Relaxed structures from a DFT study of Rh(CH2CHCHCH2) adsorbed on Rh(111)

They can include metastable forms and reference structures, such as a clean host or a free molecule. Learned potentials proposed many of the starting structures, and made any amorphous part.

A slab (C4H6Rh65), relaxed in rev-vdW-DF2 with the first 32 atoms held:
75
Lattice="10.7803 0 0 -5.3901 9.336 0 0 0 25" pbc="T T F"
Rh 0 1.556 6
Rh 2.695 1.556 6
Rh 5.39 1.556 6
Rh 8.085 1.556 6
Rh -1.347 3.89 6
Rh 1.347 3.89 6
Rh 4.043 3.89 6
Rh 6.738 3.89 6
Rh -2.695 6.224 6
Rh 0 6.224 6
Rh 2.695 6.224 6
Rh 5.39 6.224 6
Rh -4.043 8.558 6
Rh -1.348 8.558 6
Rh 1.348 8.558 6
Rh 4.043 8.558 6
Rh 1.347 0.778 8.2
Rh 4.043 0.778 8.2
Rh 6.738 0.778 8.2
Rh 9.433 0.778 8.2
Rh 0 3.112 8.2
Rh 2.695 3.112 8.2
Rh 5.39 3.112 8.2
Rh 8.085 3.112 8.2
Rh -1.347 5.446 8.2
Rh 1.347 5.446 8.2
Rh 4.043 5.446 8.2
Rh 6.738 5.446 8.2
Rh -2.695 7.78 8.2
Rh 0 7.78 8.2
Rh 2.695 7.78 8.2
Rh 5.39 7.78 8.2
Rh 6.722 7.006 10.348
Rh 2.691 0.006 10.36
Rh 5.389 0.007 10.362
Rh 8.08 0.017 10.377
Rh 10.77 0.009 10.361
Rh 1.337 2.338 10.362
Rh 4.049 2.336 10.363
Rh 6.756 2.339 10.408
Rh 9.408 2.332 10.396
Rh -0.017 4.666 10.378
Rh 2.69 4.668 10.364
Rh 5.399 4.665 10.378
Rh 8.08 4.67 10.36
Rh -1.356 7 10.374
Rh 1.341 7.011 10.371
Rh 4.036 7.005 10.361
Rh 0.013 1.545 12.532
Rh 2.689 1.564 12.53
Rh 5.358 1.575 12.529
Rh -1.283 3.857 12.541
Rh 1.359 3.899 12.532
Rh 4.032 3.9 12.531
Rh 2.687 6.222 12.529
Rh 5.377 6.234 12.533
Rh -2.711 6.325 12.532
Rh 1.33 8.544 12.521
Rh 4.054 8.546 12.513
Rh -4.05 8.571 12.528
Rh -1.354 8.578 12.534
Rh 6.7 3.902 12.567
Rh -0.017 6.229 12.554
Rh 8.072 1.526 12.813
Rh -2.513 4.731 14.461
C 7.691 0.57 14.735
H 2.86 8.972 14.864
H 6.631 0.505 15.003
C 8.376 1.793 14.977
H 9.459 1.748 15.143
H 6.614 2.909 15.604
C 7.708 2.96 15.556
C 8.399 3.885 16.38
H -1.332 3.713 16.644
H 7.83 4.505 17.08

A slab (C4H6Rh65), relaxed in rev-vdW-DF2 with the first 32 atoms held:
75
Lattice="10.7803 0 0 -5.3901 9.336 0 0 0 25" pbc="T T F"
Rh 0 1.556 6
Rh 2.695 1.556 6
Rh 5.39 1.556 6
Rh 8.085 1.556 6
Rh -1.347 3.89 6
Rh 1.347 3.89 6
Rh 4.043 3.89 6
Rh 6.738 3.89 6
Rh -2.695 6.224 6
Rh 0 6.224 6
Rh 2.695 6.224 6
Rh 5.39 6.224 6
Rh -4.043 8.558 6
Rh -1.348 8.558 6
Rh 1.348 8.558 6
Rh 4.043 8.558 6
Rh 1.347 0.778 8.2
Rh 4.043 0.778 8.2
Rh 6.738 0.778 8.2
Rh 9.433 0.778 8.2
Rh 0 3.112 8.2
Rh 2.695 3.112 8.2
Rh 5.39 3.112 8.2
Rh 8.085 3.112 8.2
Rh -1.347 5.446 8.2
Rh 1.347 5.446 8.2
Rh 4.043 5.446 8.2
Rh 6.738 5.446 8.2
Rh -2.695 7.78 8.2
Rh 0 7.78 8.2
Rh 2.695 7.78 8.2
Rh 5.39 7.78 8.2
Rh 1.346 2.338 10.363
Rh 4.042 2.329 10.362
Rh 6.73 2.332 10.359
Rh 9.428 2.334 10.361
Rh -0.006 4.685 10.379
Rh 2.687 4.679 10.363
Rh 5.381 4.67 10.361
Rh 8.086 4.662 10.35
Rh -4.044 7.005 10.37
Rh -1.35 7.004 10.359
Rh 1.331 7.019 10.396
Rh 4.031 7.008 10.364
Rh -2.692 9.33 10.379
Rh 0.012 9.321 10.402
Rh 2.678 9.332 10.378
Rh 5.38 9.334 10.373
Rh -0.004 1.567 12.529
Rh 2.674 1.577 12.534
Rh 5.382 1.583 12.532
Rh 8.074 1.585 12.511
Rh -1.356 3.888 12.539
Rh 1.334 3.889 12.531
Rh 4.033 3.891 12.53
Rh 6.728 3.894 12.529
Rh -2.784 6.179 12.533
Rh 2.691 6.197 12.525
Rh 5.366 6.22 12.534
Rh -1.361 8.646 12.54
Rh 4.057 8.57 12.531
Rh -0.005 6.205 12.563
Rh -4.052 8.555 12.551
Rh 1.376 8.556 12.809
Rh -1.52 7.181 14.463
C 2.452 8.511 14.711
H 8.493 0.046 14.854
H 2.914 7.553 14.971
C 1.059 8.664 14.972
H 6.063 0.338 15.155
C 0.278 7.578 15.573
H 0.808 6.624 15.685
C -0.878 7.825 16.357
H -1.204 8.853 16.549
H -1.192 7.084 17.099

A slab (C4H6Rh65), relaxed in rev-vdW-DF2 with the first 32 atoms held:
75
Lattice="10.7803 0 0 -5.3901 9.336 0 0 0 25" pbc="T T F"
Rh 0 1.556 6
Rh 2.695 1.556 6
Rh 5.39 1.556 6
Rh 8.085 1.556 6
Rh -1.347 3.89 6
Rh 1.347 3.89 6
Rh 4.043 3.89 6
Rh 6.738 3.89 6
Rh -2.695 6.224 6
Rh 0 6.224 6
Rh 2.695 6.224 6
Rh 5.39 6.224 6
Rh -4.043 8.558 6
Rh -1.348 8.558 6
Rh 1.348 8.558 6
Rh 4.043 8.558 6
Rh 1.347 0.778 8.2
Rh 4.043 0.778 8.2
Rh 6.738 0.778 8.2
Rh 9.433 0.778 8.2
Rh 0 3.112 8.2
Rh 2.695 3.112 8.2
Rh 5.39 3.112 8.2
Rh 8.085 3.112 8.2
Rh -1.347 5.446 8.2
Rh 1.347 5.446 8.2
Rh 4.043 5.446 8.2
Rh 6.738 5.446 8.2
Rh -2.695 7.78 8.2
Rh 0 7.78 8.2
Rh 2.695 7.78 8.2
Rh 5.39 7.78 8.2
Rh -0.001 0.005 10.363
Rh 2.695 0.011 10.371
Rh 5.387 0.02 10.378
Rh 8.088 0.004 10.376
Rh 1.355 2.331 10.381
Rh 4.018 2.323 10.409
Rh 6.72 2.327 10.38
Rh 9.426 2.333 10.368
Rh -0.001 4.669 10.359
Rh 2.693 4.671 10.365
Rh 5.381 4.667 10.363
Rh 8.076 4.662 10.357
Rh -1.348 7.011 10.36
Rh 1.345 7.014 10.367
Rh 4.041 7.017 10.373
Rh 6.732 7.005 10.361
Rh 8.077 1.57 12.538
Rh -0.038 1.678 12.505
Rh -1.371 3.918 12.529
Rh 1.346 3.938 12.534
Rh 4.027 3.927 12.521
Rh 6.722 3.896 12.524
Rh -2.693 6.2 12.526
Rh 0.004 6.23 12.528
Rh 5.394 6.231 12.535
Rh 2.703 6.256 12.534
Rh -3.965 8.475 12.501
Rh -1.322 8.53 12.516
Rh 1.365 8.565 12.537
Rh 5.36 1.555 12.645
Rh 4.067 8.585 12.606
Rh 2.645 1.536 12.808
Rh 0.515 0.363 14.46
C 4.83 1.53 14.696
C 3.38 1.75 14.817
H 5.177 0.557 15.073
H 5.441 2.36 15.078
H 3.081 2.779 15.068
C 2.536 0.717 15.416
H -2.406 9.053 15.468
C 1.405 0.992 16.232
H 1.134 2.034 16.44
H 1.122 0.269 17.005

A slab (C4H6Rh65), relaxed in rev-vdW-DF2 with the first 32 atoms held:
75
Lattice="10.7803 0 0 -5.3901 9.336 0 0 0 25" pbc="T T F"
Rh 0 1.556 6
Rh 2.695 1.556 6
Rh 5.39 1.556 6
Rh 8.085 1.556 6
Rh -1.347 3.89 6
Rh 1.347 3.89 6
Rh 4.043 3.89 6
Rh 6.738 3.89 6
Rh -2.695 6.224 6
Rh 0 6.224 6
Rh 2.695 6.224 6
Rh 5.39 6.224 6
Rh -4.043 8.558 6
Rh -1.348 8.558 6
Rh 1.348 8.558 6
Rh 4.043 8.558 6
Rh 1.347 0.778 8.2
Rh 4.043 0.778 8.2
Rh 6.738 0.778 8.2
Rh 9.433 0.778 8.2
Rh 0 3.112 8.2
Rh 2.695 3.112 8.2
Rh 5.39 3.112 8.2
Rh 8.085 3.112 8.2
Rh -1.347 5.446 8.2
Rh 1.347 5.446 8.2
Rh 4.043 5.446 8.2
Rh 6.738 5.446 8.2
Rh -2.695 7.78 8.2
Rh 0 7.78 8.2
Rh 2.695 7.78 8.2
Rh 5.39 7.78 8.2
Rh 8.076 4.657 10.34
Rh 0.004 0.002 10.37
Rh 2.685 0.026 10.399
Rh 5.369 0 10.376
Rh 8.08 0 10.364
Rh -1.347 2.332 10.363
Rh 1.355 2.332 10.384
Rh 4.029 2.329 10.382
Rh 6.725 2.333 10.364
Rh 0.001 4.667 10.367
Rh 2.694 4.668 10.36
Rh 5.378 4.666 10.376
Rh -4.042 7.01 10.365
Rh -1.36 7.013 10.365
Rh 1.339 7.004 10.366
Rh 4.042 7.002 10.367
Rh 5.401 1.543 12.524
Rh -0.031 1.558 12.525
Rh 8.073 1.562 12.53
Rh -1.37 3.899 12.526
Rh 1.314 3.923 12.515
Rh 4.059 3.911 12.524
Rh 6.742 3.897 12.527
Rh -2.674 6.191 12.541
Rh 0.001 6.229 12.543
Rh 2.692 6.24 12.528
Rh 1.34 8.562 12.531
Rh 4.031 8.562 12.529
Rh 5.39 6.228 12.551
Rh -1.341 8.55 12.577
Rh -4.079 8.574 12.562
Rh 2.68 1.597 12.789
Rh -2.857 7.751 14.536
C 2.956 2.629 14.694
H 2.328 3.522 14.815
C 2.346 1.366 14.947
H 4.004 2.773 14.982
H 1.26 1.355 15.101
C 3.065 0.244 15.551
H 4.157 0.333 15.581
C -2.974 8.666 16.421
H -4.023 8.819 16.698
H -2.374 8.092 17.135

A slab (C4H6Rh65), relaxed in rev-vdW-DF2 with the first 32 atoms held:
75
Lattice="10.7803 0 0 -5.3901 9.336 0 0 0 25" pbc="T T F"
Rh 0 1.556 6
Rh 2.695 1.556 6
Rh 5.39 1.556 6
Rh 8.085 1.556 6
Rh -1.347 3.89 6
Rh 1.347 3.89 6
Rh 4.043 3.89 6
Rh 6.738 3.89 6
Rh -2.695 6.224 6
Rh 0 6.224 6
Rh 2.695 6.224 6
Rh 5.39 6.224 6
Rh -4.043 8.558 6
Rh -1.348 8.558 6
Rh 1.348 8.558 6
Rh 4.043 8.558 6
Rh 1.347 0.778 8.2
Rh 4.043 0.778 8.2
Rh 6.738 0.778 8.2
Rh 9.433 0.778 8.2
Rh 0 3.112 8.2
Rh 2.695 3.112 8.2
Rh 5.39 3.112 8.2
Rh 8.085 3.112 8.2
Rh -1.347 5.446 8.2
Rh 1.347 5.446 8.2
Rh 4.043 5.446 8.2
Rh 6.738 5.446 8.2
Rh -2.695 7.78 8.2
Rh 0 7.78 8.2
Rh 2.695 7.78 8.2
Rh 5.39 7.78 8.2
Rh -0.002 0.012 10.382
Rh 2.687 0.005 10.366
Rh 5.385 0.002 10.363
Rh 8.082 0.008 10.363
Rh 1.345 2.338 10.362
Rh 4.044 2.345 10.351
Rh 6.737 2.34 10.363
Rh -1.345 2.353 10.388
Rh -2.686 4.663 10.383
Rh -0.01 4.66 10.384
Rh 2.682 4.662 10.381
Rh 5.388 4.673 10.368
Rh -1.353 7.002 10.367
Rh 1.339 6.999 10.365
Rh 4.033 7.006 10.365
Rh 6.733 7.006 10.373
Rh -0.081 1.515 12.533
Rh 2.752 1.534 12.537
Rh 5.383 1.561 12.531
Rh 8.057 1.558 12.525
Rh 4.037 3.89 12.539
Rh 6.715 3.897 12.527
Rh -2.712 6.243 12.528
Rh -0.008 6.233 12.527
Rh 2.689 6.227 12.536
Rh 5.38 6.23 12.535
Rh 4.025 8.545 12.534
Rh -1.35 8.557 12.536
Rh 1.341 8.559 12.533
Rh 1.348 3.935 12.563
Rh -4.043 8.571 12.555
Rh -1.36 3.902 12.697
Rh 1.243 2.152 14.5
C -1.441 3.958 14.822
H 8.443 3.361 15.049
H -1.62 5.024 15.024
C -0.244 3.453 15.508
H 0.469 4.208 15.865
H 9.738 1.474 15.951
C -0.191 2.149 16.082
C 1.05 1.666 16.566
H 1.147 0.622 16.867
H 1.776 2.358 17.01
